Relaxed structures from a DFT study of a 6-layer stack of MoSe2 in AbA BcB AbA BcB AbA BcB stacking; sites lettered from the bottom, anions in capitals

They can include metastable forms, forms that only their symmetry keeps from distorting, and reference structures, such as a clean host or a free molecule. Many lattices were held, and may come from another functional.

A free-standing sheet (6 Mo and 12 Se atoms), relaxed in r2SCAN+rVV10:
18
Lattice="2.8598 -1.6511 0 2.8598 1.6511 0 0 0 50" pbc="T T F"
Se 0 0 6.922
Mo 1.907 0 8.582
Se 0 0 10.243
Se 1.907 0 13.492
Mo 3.813 0 15.153
Se 1.907 0 16.814
Se 0 0 20.057
Mo 1.907 0 21.718
Se 0 0 23.379
Se 1.907 0 26.62
Mo 3.813 0 28.281
Se 1.907 0 29.942
Se 0 0 33.186
Mo 1.907 0 34.847
Se 0 0 36.508
Se 1.907 0 39.758
Mo 3.813 0 41.419
Se 1.907 0 43.08

A free-standing sheet (6 Mo and 12 Se atoms), relaxed in rev-vdW-DF2:
18
Lattice="2.8525 -1.6469 0 2.8525 1.6469 0 0 0 51" pbc="T T F"
Se 0 0 7.538
Mo 1.902 0 9.216
Se 0 0 10.897
Se 1.902 0 14.049
Mo 3.803 0 15.729
Se 1.902 0 17.408
Se 0 0 20.563
Mo 1.902 0 22.243
Se 0 0 23.923
Se 1.902 0 27.077
Mo 3.803 0 28.757
Se 1.902 0 30.437
Se 0 0 33.591
Mo 1.902 0 35.271
Se 0 0 36.951
Se 1.902 0 40.105
Mo 3.803 0 41.784
Se 1.902 0 43.463

A free-standing sheet (6 Mo and 12 Se atoms), relaxed in optB86b-vdW:
18
Lattice="2.8502 -1.6456 0 2.8502 1.6456 0 0 0 51" pbc="T T F"
Se 0 0 7.502
Mo 1.9 0 9.18
Se 0 0 10.861
Se 1.9 0 14.027
Mo 3.8 0 15.707
Se 1.9 0 17.388
Se 0 0 20.555
Mo 1.9 0 22.236
Se 0 0 23.916
Se 1.9 0 27.084
Mo 3.8 0 28.764
Se 1.9 0 30.444
Se 0 0 33.612
Mo 1.9 0 35.292
Se 0 0 36.973
Se 1.9 0 40.14
Mo 3.8 0 41.82
Se 1.9 0 43.499

A free-standing sheet (1 Mo and 2 Se atoms), relaxed in optB86b-vdW:
3
Lattice="2.8502 -1.6456 0 2.8502 1.6456 0 0 0 51" pbc="T T F"
Se 0 0 23.821
Mo 1.9 0 25.5
Se 0 0 27.179

A free-standing sheet (6 Mo and 12 Se atoms), relaxed in LDA:
18
Lattice="2.8095 -1.6221 0 2.8095 1.6221 0 0 0 50" pbc="T T F"
Se 0 0 7.408
Mo 1.873 0 9.069
Se 0 0 10.734
Se 1.873 0 13.771
Mo 3.746 0 15.434
Se 1.873 0 17.098
Se 0 0 20.147
Mo 1.873 0 21.811
Se 0 0 23.475
Se 1.873 0 26.524
Mo 3.746 0 28.188
Se 1.873 0 29.852
Se 0 0 32.901
Mo 1.873 0 34.565
Se 0 0 36.229
Se 1.873 0 39.269
Mo 3.746 0 40.932
Se 1.873 0 42.594
